Relaxed structures: Cd0.3125Mg0.6875S/In0.0625Al0.75Ga0.1875As0.8125P0.1875 on Ge(110)

Each layer is strained to the substrate's lattice, and an alloy is one quasirandom cell.

Bulk In0.0625Al0.75Ga0.1875As0.8125P0.1875, strained in its (110) plane (12 Al, 13 As, 3 Ga, 1 In and 3 P atoms), relaxed in r2SCAN+rVV10:
32
Lattice="7.9903 0 0 0 11.3 0 0 0 7.9926" pbc="T T T"
As 1.998 4.323 0.906
As 5.994 4.233 1
Al 4.02 5.686 0.986
Al 7.966 5.685 0.986
As 1.998 9.885 0.998
As 5.992 9.862 0.988
Al 4.01 11.297 0.979
Al 7.976 11.292 0.98
As 4.098 1.337 3.015
As 7.89 1.34 3.013
In 1.999 2.847 3.044
Al 5.992 2.859 3.047
As 4.002 7.05 3.024
As 7.981 7.048 3.023
Al 1.995 8.458 3.003
Al 5.993 8.496 3.048
P 5.992 4.243 4.997
Al 4.006 5.603 5.014
Al 7.979 5.602 5.014
As 1.999 9.887 4.991
P 5.991 9.868 5.005
Al 4.049 11.248 5.013
Ga 7.938 11.246 5.015
P 1.998 4.322 5.091
Ga 1.996 2.853 6.944
Al 5.991 2.864 6.946
Al 5.994 8.506 6.942
As 4.003 1.426 6.971
As 7.981 1.426 6.976
As 4.02 7.074 6.97
As 7.966 7.072 6.971
Ga 1.996 8.463 6.981

A superlattice of the two layers (24 Al, 26 As, 10 Cd, 6 Ga, 2 In, 22 Mg, 6 P and 32 S atoms), relaxed in r2SCAN:
128
Lattice="7.9903 0 0 0 11.3 0 0 0 32.3437" pbc="T T T"
Cd 0.008 0.022 0.921
Cd 3.989 0.038 0.954
S 1.999 4.096 1.005
S 5.992 4.098 0.976
Mg 0.011 5.544 1.045
Mg 3.985 5.543 1.024
S 2.001 9.733 0.953
S 5.99 9.716 0.995
Cd 2.008 8.287 3.036
Mg 5.987 8.301 3.019
S 7.987 1.359 3.094
Mg 2.011 2.705 3.05
Mg 5.978 2.708 3.064
S 4.07 6.817 3.088
S 7.921 6.838 3.103
S 3.996 1.309 3.175
S 1.999 4.16 5.013
S 5.992 4.08 5.1
Mg 4.018 5.504 5.132
Mg 7.969 5.503 5.137
S 5.925 9.629 5.074
Mg 4.01 11.137 5.117
Cd 7.966 11.135 5.109
S 2.055 9.692 5.158
S 4.063 1.249 7.105
Cd 2.018 2.741 7.115
Mg 5.98 2.731 7.138
Mg 2.001 8.26 7.132
Mg 5.985 8.275 7.118
S 7.93 1.306 7.167
S 3.998 6.853 7.168
S 7.984 6.864 7.168
S 2.002 9.645 9.136
S 2.002 4.131 9.244
S 5.987 4.061 9.191
Mg 4.015 5.496 9.205
Mg 7.969 5.494 9.206
S 5.991 9.58 9.185
Cd 4.018 11.17 9.229
Cd 7.971 11.155 9.231
Mg 2.01 2.712 11.226
Mg 5.979 2.723 11.243
Cd 2.006 8.252 11.242
Mg 5.989 8.275 11.23
S 3.996 1.299 11.334
S 7.987 1.348 11.28
S 4.073 6.792 11.275
S 7.919 6.805 11.276
S 2 4.125 13.2
S 5.925 9.669 13.225
S 5.992 4.048 13.304
Mg 4.013 5.469 13.321
Mg 7.973 5.466 13.315
S 2.056 9.705 13.32
Cd 7.975 11.148 13.324
Mg 4 11.15 13.303
S 4.01 6.938 15.331
S 7.974 6.946 15.319
Mg 5.987 8.397 15.303
S 4.044 1.222 15.359
S 7.947 1.286 15.436
Mg 5.978 2.74 15.364
Cd 2.021 2.821 15.4
Mg 2.001 8.378 15.362
As 2 4.512 17.322
Al 7.945 5.797 17.346
Al 4.023 0.039 17.356
Al 7.964 0.042 17.383
As 5.992 4.361 17.361
Al 4.041 5.799 17.359
As 5.995 9.929 17.357
As 1.997 9.994 17.359
As 4.107 1.494 19.324
As 7.879 1.5 19.345
In 1.999 2.994 19.428
Al 5.991 3.036 19.415
As 4.004 7.213 19.365
As 7.98 7.207 19.357
Al 1.995 8.624 19.371
Al 5.994 8.655 19.436
Al 4.049 0.114 21.344
Ga 7.938 0.109 21.357
P 5.991 4.403 21.371
Al 4.004 5.761 21.358
Al 7.98 5.759 21.355
As 2 10.048 21.36
P 5.989 10.031 21.385
P 1.998 4.479 21.468
As 4.004 1.587 23.312
As 7.979 1.589 23.322
Ga 1.997 3.016 23.323
Al 5.99 3.027 23.316
As 4.019 7.232 23.32
As 7.967 7.231 23.319
Ga 1.996 8.626 23.348
Al 5.994 8.666 23.318
Al 4.011 0.159 25.311
Al 7.975 0.152 25.312
As 1.998 4.482 25.286
Al 4.02 5.849 25.332
Al 7.967 5.848 25.333
As 5.994 4.396 25.364
As 5.992 10.021 25.36
As 1.999 10.05 25.359
As 7.889 1.498 27.341
As 4.1 1.491 27.35
In 2 3.007 27.431
Al 5.991 3.018 27.41
As 4.001 7.218 27.366
As 7.983 7.216 27.368
Al 1.996 8.628 27.367
Al 5.993 8.657 27.427
Al 4.057 0.097 29.344
Ga 7.932 0.097 29.331
P 5.992 4.425 29.353
Al 4.013 5.794 29.368
Al 7.972 5.793 29.372
As 1.999 10.041 29.377
P 5.993 10.007 29.414
P 1.999 4.515 29.474
As 7.97 1.607 31.244
Ga 1.997 2.962 31.244
As 4.015 1.606 31.255
Al 5.991 3.014 31.266
Ga 1.994 8.491 31.276
Al 5.995 8.583 31.327
As 4.026 7.163 31.371
As 7.959 7.155 31.381
